Relaxed structures from a DFT study of interstitial Zn at the Ga core of the 30° Shockley partial in GaAs (F-43m)

They can include metastable forms and reference structures, such as a clean host or a free molecule. Learned potentials proposed many of the starting structures, and made any amorphous part.

The defect in the perfect supercell (As288Ga288Zn, charge +1, net moment 1 μB), relaxed in r2SCAN:
577
Lattice="20.8284 -19.6372 0 20.8284 19.6372 0 0 0 16.0337" pbc="T T T"
As 20.831 -17.183 0.001
Ga 23.145 -16.366 0
As 16.2 -13.91 0
As 23.143 -13.911 0
Ga 18.515 -13.092 0.001
Ga 25.457 -13.095 0.001
As 11.572 -10.636 0.001
As 18.512 -10.639 0
As 25.455 -10.639 0
Ga 13.886 -9.818 0
Ga 20.825 -9.821 0.001
Ga 27.768 -9.823 0.004
As 13.885 -7.365 0
As 20.82 -7.366 0.001
As 27.766 -7.366 0
Ga 9.26 -6.546 0
Ga 16.198 -6.547 0
Ga 23.129 -6.545 0.004
Ga 30.069 -6.521 0.018
As 9.259 -4.092 0
As 16.199 -4.093 0
As 23.136 -4.091 0
As 30.068 -4.077 0.002
As 37.032 -4.097 0.003
Ga 4.633 -3.273 0.001
Ga 11.573 -3.275 0
Ga 18.512 -3.275 0
Ga 25.446 -3.267 0.003
Ga 32.374 -3.263 0.018
As 4.631 -0.819 0.001
As 11.573 -0.821 0
As 18.514 -0.821 0
As 25.451 -0.815 0
As 32.4 -0.812 0.002
As 39.347 -0.818 0.002
Ga 0.006 0.001 0.001
Ga 6.946 -0.002 0
Ga 13.886 -0.004 0.001
Ga 20.825 0 0
Ga 27.762 0.008 0.003
Ga 34.717 0.005 0.004
As 6.944 2.452 0.001
As 13.887 2.451 0.001
As 20.828 2.454 0.001
As 27.768 2.46 0.001
As 34.715 2.456 0
Ga 9.259 3.267 0.001
Ga 16.201 3.267 0.001
Ga 23.14 3.274 0.001
Ga 30.08 3.284 0.004
Ga 37.031 3.275 0.001
As 9.258 5.724 0.001
As 16.203 5.722 0.004
As 23.143 5.728 0.002
As 30.084 5.735 0.002
Ga 11.572 6.539 0.001
Ga 18.516 6.543 0.003
Ga 25.457 6.548 0.001
Ga 32.4 6.549 0.001
As 11.578 9 0.002
As 18.518 8.999 0.004
As 25.459 9.002 0.002
Ga 13.911 9.765 0.042
Ga 20.833 9.819 0.003
Ga 27.773 9.821 0.001
As 20.835 12.273 0.004
As 27.775 12.274 0.001
Ga 16.258 13.086 0.041
Ga 23.15 13.092 0.001
As 23.147 15.546 0.002
Ga 18.521 16.366 0.002
As 13.991 12.196 0.179
Ga 19.674 -16.364 2.005
As 19.672 -13.911 2.004
As 26.615 -13.912 2.004
Ga 15.043 -13.091 2.005
Ga 21.986 -13.093 2.004
As 15.042 -10.638 2.004
As 21.984 -10.639 2.004
As 28.928 -10.64 2.005
Ga 10.415 -9.817 2.005
Ga 17.356 -9.82 2.004
Ga 24.297 -9.82 2.004
As 10.415 -7.364 2.005
As 17.354 -7.366 2.005
As 24.294 -7.365 2.003
As 31.247 -7.365 2.001
Ga 12.729 -6.547 2.004
Ga 19.665 -6.547 2.005
Ga 26.605 -6.544 2.005
As 5.789 -4.091 2.005
As 12.729 -4.093 2.004
As 19.668 -4.093 2.004
As 26.606 -4.09 2.004
As 33.559 -4.095 2.002
Ga 8.103 -3.274 2.005
Ga 15.042 -3.275 2.004
Ga 21.979 -3.271 2.004
Ga 28.912 -3.262 2.014
Ga 35.874 -3.269 2.003
As 1.161 -0.817 2.005
As 8.102 -0.82 2.005
As 15.043 -0.821 2.005
As 21.982 -0.818 2.005
As 28.924 -0.811 2.004
As 35.874 -0.817 2.005
Ga 3.476 0 2.005
Ga 10.416 -0.004 2.005
Ga 17.357 -0.004 2.004
Ga 24.293 0.004 2.005
Ga 31.237 0.008 2.007
Ga 38.19 0.002 2.005
As 17.358 2.45 2.005
As 3.474 2.454 2.005
As 10.415 2.451 2.005
As 24.297 2.457 2.005
As 31.241 2.46 2.004
As 38.187 2.455 2.005
Ga 5.788 3.27 2.004
Ga 12.729 3.266 2.005
Ga 19.671 3.271 2.006
Ga 26.61 3.278 2.005
Ga 33.557 3.276 2.005
As 12.731 5.722 2.006
As 19.673 5.726 2.007
As 26.613 5.731 2.005
As 33.557 5.729 2.004
Ga 8.1 6.541 2.005
Ga 15.054 6.515 2.021
Ga 21.987 6.546 2.006
Ga 28.927 6.551 2.006
As 15.065 8.962 2.037
As 21.989 9 2.007
As 28.929 9.004 2.006
Ga 10.411 9.815 2.004
Ga 17.371 9.81 2.016
Ga 24.303 9.82 2.006
As 17.401 12.266 2.036
As 24.306 12.274 2.006
Ga 19.704 13.091 2.022
Ga 26.619 13.093 2.005
As 19.678 15.546 2.006
Ga 21.992 16.367 2.005
Ga 33.563 -6.55 2.062
As 20.83 -17.183 4.008
Ga 23.145 -16.365 4.008
As 16.2 -13.91 4.008
As 23.143 -13.911 4.008
Ga 18.515 -13.092 4.008
Ga 25.457 -13.094 4.008
As 11.572 -10.636 4.009
As 18.513 -10.638 4.008
As 25.455 -10.639 4.007
Ga 13.886 -9.819 4.008
Ga 20.826 -9.82 4.007
Ga 27.767 -9.821 4.007
As 13.884 -7.365 4.008
As 20.825 -7.366 4.007
As 27.766 -7.365 4.005
Ga 9.26 -6.546 4.009
Ga 16.197 -6.547 4.008
Ga 23.136 -6.545 4.006
Ga 30.077 -6.543 4.001
As 9.259 -4.092 4.009
As 16.199 -4.093 4.008
As 23.137 -4.091 4.007
As 30.083 -4.089 4.005
As 37.033 -4.091 4.006
Ga 4.634 -3.272 4.009
Ga 11.573 -3.276 4.009
Ga 18.511 -3.274 4.008
Ga 25.446 -3.268 4.007
Ga 32.395 -3.266 4.002
As 4.632 -0.818 4.009
As 11.572 -0.821 4.009
As 18.513 -0.821 4.009
As 25.452 -0.815 4.007
As 32.399 -0.814 4.006
As 39.346 -0.818 4.008
Ga 0.005 0.001 4.009
Ga 6.946 -0.002 4.009
Ga 13.886 -0.005 4.009
Ga 20.825 0 4.008
Ga 27.763 0.009 4.007
Ga 34.715 0.005 4.007
As 13.887 2.449 4.009
As 6.944 2.453 4.008
As 20.827 2.454 4.01
As 27.768 2.46 4.008
As 34.715 2.457 4.008
Ga 9.258 3.268 4.009
Ga 16.205 3.255 4.014
Ga 23.14 3.275 4.009
Ga 30.082 3.279 4.007
Ga 37.03 3.275 4.008
As 9.258 5.724 4.008
As 16.211 5.706 4.02
As 23.143 5.729 4.011
As 30.085 5.731 4.008
Ga 11.572 6.539 4.008
Ga 18.521 6.538 4.014
Ga 25.456 6.548 4.01
Ga 32.399 6.548 4.008
As 11.573 8.996 4.006
As 18.526 8.993 4.018
As 25.459 9.002 4.01
Ga 13.89 9.806 4.019
Ga 20.839 9.816 4.015
Ga 27.772 9.822 4.009
As 13.9 12.264 4.041
As 20.853 12.27 4.021
As 27.774 12.275 4.01
Ga 16.214 13.092 4.019
Ga 23.162 13.093 4.015
As 23.149 15.547 4.009
Ga 18.521 16.366 4.008
Ga 19.674 -16.364 6.012
As 19.672 -13.91 6.012
As 26.614 -13.912 6.012
Ga 15.043 -13.09 6.012
Ga 21.986 -13.093 6.012
As 15.042 -10.637 6.012
As 21.983 -10.639 6.011
As 28.927 -10.64 6.01
Ga 10.415 -9.817 6.013
Ga 17.356 -9.82 6.012
Ga 24.295 -9.82 6.01
As 10.415 -7.364 6.013
As 17.353 -7.366 6.011
As 24.293 -7.365 6.01
As 31.24 -7.367 6.005
Ga 12.729 -6.547 6.013
Ga 19.665 -6.547 6.009
Ga 26.603 -6.543 6.004
Ga 33.549 -6.54 6.006
As 5.79 -4.091 6.013
As 12.729 -4.093 6.013
As 19.668 -4.093 6.012
As 26.607 -4.089 6.008
As 33.559 -4.088 6.005
Ga 8.104 -3.274 6.013
Ga 15.042 -3.276 6.013
Ga 21.979 -3.271 6.011
Ga 28.916 -3.264 6.001
Ga 35.876 -3.268 6.006
As 1.161 -0.818 6.013
As 8.102 -0.82 6.013
As 15.043 -0.822 6.013
As 21.982 -0.818 6.012
As 28.924 -0.813 6.009
As 35.873 -0.816 6.01
Ga 3.476 0 6.013
Ga 10.416 -0.004 6.013
Ga 17.358 -0.007 6.016
Ga 24.293 0.004 6.01
Ga 31.236 0.01 6.005
Ga 38.19 0.003 6.011
As 17.36 2.445 6.019
As 3.473 2.454 6.013
As 10.416 2.451 6.013
As 24.297 2.457 6.013
As 31.241 2.461 6.01
As 38.187 2.456 6.012
Ga 5.787 3.27 6.012
Ga 12.73 3.266 6.013
Ga 19.672 3.269 6.016
Ga 26.61 3.278 6.012
Ga 33.556 3.278 6.01
As 12.731 5.722 6.012
As 19.675 5.724 6.019
As 26.613 5.731 6.013
As 33.557 5.73 6.012
Ga 8.099 6.54 6.011
Ga 15.048 6.529 6.016
Ga 21.989 6.544 6.017
Ga 28.926 6.552 6.011
As 15.054 8.984 6.015
As 21.992 8.998 6.019
As 28.929 9.004 6.013
Ga 10.411 9.812 6.006
Ga 17.366 9.813 6.018
Ga 24.306 9.819 6.016
As 17.377 12.269 6.016
As 24.311 12.273 6.019
Ga 19.689 13.092 6.016
Ga 26.622 13.093 6.016
As 19.678 15.546 6.012
Ga 21.993 16.366 6.013
As 20.831 -17.182 8.016
Ga 23.145 -16.366 8.016
As 16.2 -13.909 8.016
As 23.142 -13.911 8.016
Ga 18.515 -13.092 8.016
Ga 25.456 -13.096 8.015
As 11.572 -10.635 8.017
As 18.512 -10.638 8.016
As 25.452 -10.64 8.014
Ga 13.886 -9.818 8.017
Ga 20.825 -9.821 8.015
Ga 27.763 -9.824 8.01
As 13.886 -7.365 8.017
As 20.818 -7.366 8.013
As 27.759 -7.367 8.009
Ga 9.261 -6.546 8.018
Ga 16.199 -6.547 8.017
Ga 23.126 -6.545 8.007
Ga 30.064 -6.536 7.989
As 9.259 -4.092 8.018
As 16.199 -4.093 8.017
As 23.136 -4.091 8.014
As 30.078 -4.085 8.005
As 37.036 -4.088 8.009
Ga 4.634 -3.273 8.017
Ga 11.573 -3.275 8.017
Ga 18.512 -3.276 8.017
Ga 25.446 -3.267 8.009
Ga 32.385 -3.255 7.989
As 4.631 -0.819 8.017
As 11.573 -0.821 8.017
As 18.514 -0.823 8.019
As 25.451 -0.814 8.014
As 32.399 -0.806 8.01
As 39.347 -0.816 8.015
Ga 0.006 0.002 8.017
Ga 6.946 -0.003 8.017
Ga 13.887 -0.005 8.017
Ga 20.826 -0.001 8.018
Ga 27.762 0.008 8.009
Ga 34.716 0.009 8.01
As 13.887 2.45 8.017
As 6.944 2.452 8.017
As 20.829 2.453 8.02
As 27.768 2.46 8.015
As 34.715 2.46 8.014
Ga 9.258 3.266 8.016
Ga 16.202 3.265 8.02
Ga 23.141 3.274 8.018
Ga 30.079 3.287 8.009
Ga 37.031 3.276 8.015
As 9.257 5.722 8.015
As 16.204 5.72 8.022
As 23.145 5.727 8.02
As 30.084 5.737 8.014
Ga 11.571 6.534 8.015
Ga 18.517 6.541 8.021
Ga 25.458 6.548 8.018
Ga 32.4 6.549 8.016
As 11.571 8.992 8.009
As 18.52 8.997 8.023
As 25.46 9.001 8.02
Ga 13.892 9.784 8.016
Ga 20.835 9.817 8.022
Ga 27.774 9.821 8.018
As 13.928 12.243 7.959
As 20.837 12.272 8.022
As 27.776 12.274 8.02
Ga 16.234 13.097 8.016
Ga 23.152 13.092 8.021
As 23.148 15.546 8.017
Ga 18.526 16.369 8.015
Ga 33.6 -6.575 9.918
Ga 19.675 -16.363 10.02
As 19.671 -13.91 10.021
As 26.612 -13.914 10.02
Ga 15.044 -13.089 10.02
Ga 21.985 -13.094 10.02
As 15.043 -10.636 10.021
As 21.981 -10.64 10.02
As 28.92 -10.644 10.016
Ga 10.416 -9.818 10.022
Ga 17.357 -9.819 10.021
Ga 24.293 -9.824 10.017
As 10.417 -7.364 10.022
As 17.355 -7.365 10.021
As 24.274 -7.368 10.012
As 31.225 -7.376 10.002
Ga 12.73 -6.547 10.021
Ga 19.667 -6.547 10.02
Ga 26.573 -6.54 9.991
As 5.789 -4.091 10.022
As 12.729 -4.093 10.021
As 19.669 -4.093 10.021
As 26.601 -4.088 10.016
As 33.563 -4.072 9.999
Ga 8.103 -3.274 10.022
Ga 15.043 -3.275 10.021
Ga 21.98 -3.272 10.019
Ga 28.908 -3.259 9.994
Ga 35.892 -3.257 10.01
As 1.161 -0.818 10.021
As 8.102 -0.82 10.021
As 15.043 -0.821 10.022
As 21.983 -0.818 10.021
As 28.921 -0.808 10.017
As 35.875 -0.808 10.016
Ga 3.476 -0.001 10.021
Ga 10.416 -0.004 10.021
Ga 17.357 -0.004 10.022
Ga 24.294 0.003 10.02
Ga 31.224 0.033 9.993
Ga 38.195 0.006 10.019
As 3.473 2.453 10.021
As 10.415 2.451 10.021
As 17.358 2.451 10.024
As 24.299 2.456 10.022
As 31.238 2.477 10.014
As 38.188 2.458 10.02
Ga 5.787 3.268 10.021
Ga 12.73 3.263 10.021
Ga 19.671 3.27 10.023
Ga 26.611 3.278 10.02
Ga 33.559 3.281 10.018
As 12.731 5.72 10.019
As 19.674 5.725 10.025
As 26.614 5.73 10.022
As 33.558 5.732 10.021
Ga 8.098 6.535 10.019
Ga 15.046 6.533 10.026
Ga 21.988 6.545 10.024
Ga 28.928 6.55 10.021
As 15.05 8.992 10.027
As 21.989 8.999 10.025
As 28.93 9.003 10.023
Ga 10.406 9.794 10.011
Ga 17.366 9.813 10.028
Ga 24.304 9.819 10.024
As 17.367 12.27 10.027
As 24.305 12.273 10.025
Ga 19.685 13.093 10.026
Ga 26.619 13.092 10.023
As 19.679 15.547 10.019
Ga 21.995 16.366 10.021
As 20.83 -17.183 12.025
Ga 23.144 -16.368 12.025
As 16.202 -13.905 12.025
As 23.139 -13.915 12.025
Ga 18.517 -13.09 12.025
Ga 25.452 -13.103 12.025
As 11.572 -10.636 12.026
As 18.514 -10.637 12.025
As 25.442 -10.649 12.024
Ga 27.756 -9.851 12.024
Ga 13.886 -9.819 12.025
Ga 20.827 -9.82 12.025
As 13.886 -7.365 12.026
As 20.823 -7.366 12.025
As 27.667 -7.394 12.015
Ga 29.944 -6.585 12.007
Ga 9.26 -6.546 12.026
Ga 16.199 -6.547 12.025
Ga 23.132 -6.544 12.025
As 9.259 -4.092 12.026
As 16.199 -4.093 12.025
As 23.136 -4.091 12.024
As 30.062 -4.079 12.019
As 37.043 -4.078 12.013
Ga 4.633 -3.273 12.026
Ga 11.573 -3.275 12.026
Ga 18.512 -3.275 12.025
Ga 25.445 -3.267 12.023
Ga 32.39 -3.14 12.005
As 4.631 -0.819 12.026
As 11.573 -0.821 12.026
As 18.514 -0.821 12.026
As 25.452 -0.815 12.024
As 39.348 -0.814 12.025
As 32.394 -0.72 12.017
Ga 0.007 0.002 12.026
Ga 6.945 -0.003 12.026
Ga 13.886 -0.004 12.026
Ga 20.826 0 12.026
Ga 27.762 0.01 12.023
Ga 34.739 0.022 12.024
As 6.943 2.451 12.025
As 13.887 2.451 12.026
As 20.828 2.454 12.027
As 27.768 2.461 12.025
As 34.719 2.47 12.025
Ga 9.257 3.264 12.025
Ga 16.201 3.266 12.028
Ga 23.141 3.274 12.026
Ga 30.08 3.282 12.025
Ga 37.036 3.281 12.025
As 9.254 5.721 12.025
As 16.203 5.722 12.03
As 23.144 5.728 12.028
As 30.085 5.733 12.026
Ga 11.571 6.522 12.024
Ga 18.517 6.542 12.029
Ga 25.457 6.548 12.027
Ga 32.4 6.548 12.026
As 11.566 8.982 12.013
As 18.519 8.998 12.031
As 25.459 9.001 12.028
Ga 13.876 9.784 12.028
Ga 20.835 9.818 12.029
Ga 27.773 9.821 12.027
As 13.906 12.258 12.029
As 20.835 12.272 12.03
As 27.774 12.274 12.027
Ga 16.23 13.114 12.028
Ga 23.15 13.092 12.028
As 23.147 15.546 12.027
Ga 18.536 16.372 12.024
Ga 32.562 -5.853 12.34
Ga 19.675 -16.364 14.03
As 19.671 -13.91 14.03
As 26.613 -13.913 14.03
Ga 15.044 -13.09 14.03
Ga 21.985 -13.094 14.03
As 15.043 -10.637 14.03
As 21.982 -10.64 14.03
As 28.925 -10.641 14.031
Ga 10.416 -9.818 14.03
Ga 17.357 -9.819 14.03
Ga 24.294 -9.823 14.032
As 10.416 -7.364 14.03
As 17.355 -7.365 14.03
As 24.281 -7.367 14.033
As 31.22 -7.379 14.039
Ga 12.73 -6.547 14.03
Ga 19.667 -6.547 14.03
Ga 26.583 -6.54 14.049
As 5.789 -4.091 14.03
As 12.729 -4.093 14.03
As 19.669 -4.093 14.03
As 26.601 -4.088 14.028
As 33.566 -4.072 14.043
Ga 8.103 -3.274 14.03
Ga 15.043 -3.275 14.03
Ga 21.98 -3.272 14.03
Ga 28.906 -3.258 14.038
Ga 35.906 -3.265 14.018
As 1.16 -0.818 14.03
As 8.102 -0.82 14.03
As 15.043 -0.821 14.03
As 21.983 -0.818 14.03
As 28.921 -0.808 14.028
As 35.876 -0.814 14.032
Ga 3.476 -0.001 14.03
Ga 10.416 -0.004 14.03
Ga 17.357 -0.004 14.03
Ga 24.294 0.004 14.03
Ga 31.227 0.024 14.049
Ga 38.195 0.005 14.031
As 3.473 2.453 14.03
As 10.416 2.451 14.03
As 17.358 2.45 14.031
As 24.298 2.457 14.03
As 31.239 2.472 14.033
As 38.188 2.457 14.03
Ga 5.787 3.268 14.03
Ga 12.73 3.266 14.031
Ga 19.671 3.271 14.031
Ga 26.61 3.278 14.03
Ga 33.559 3.279 14.032
As 12.73 5.723 14.031
As 19.673 5.726 14.033
As 26.614 5.73 14.031
As 33.557 5.731 14.03
Ga 8.099 6.536 14.03
Ga 15.045 6.538 14.032
Ga 21.987 6.546 14.032
Ga 28.927 6.55 14.031
As 15.045 8.998 14.039
As 21.989 9 14.033
As 28.929 9.003 14.031
Ga 10.42 9.784 14.016
Ga 17.362 9.816 14.033
Ga 24.303 9.819 14.032
As 17.36 12.273 14.039
As 24.305 12.274 14.032
Ga 19.679 13.092 14.033
Ga 26.619 13.092 14.031
As 19.677 15.546 14.032
Ga 21.993 16.365 14.031
Zn 33.733 -6.669 14.317
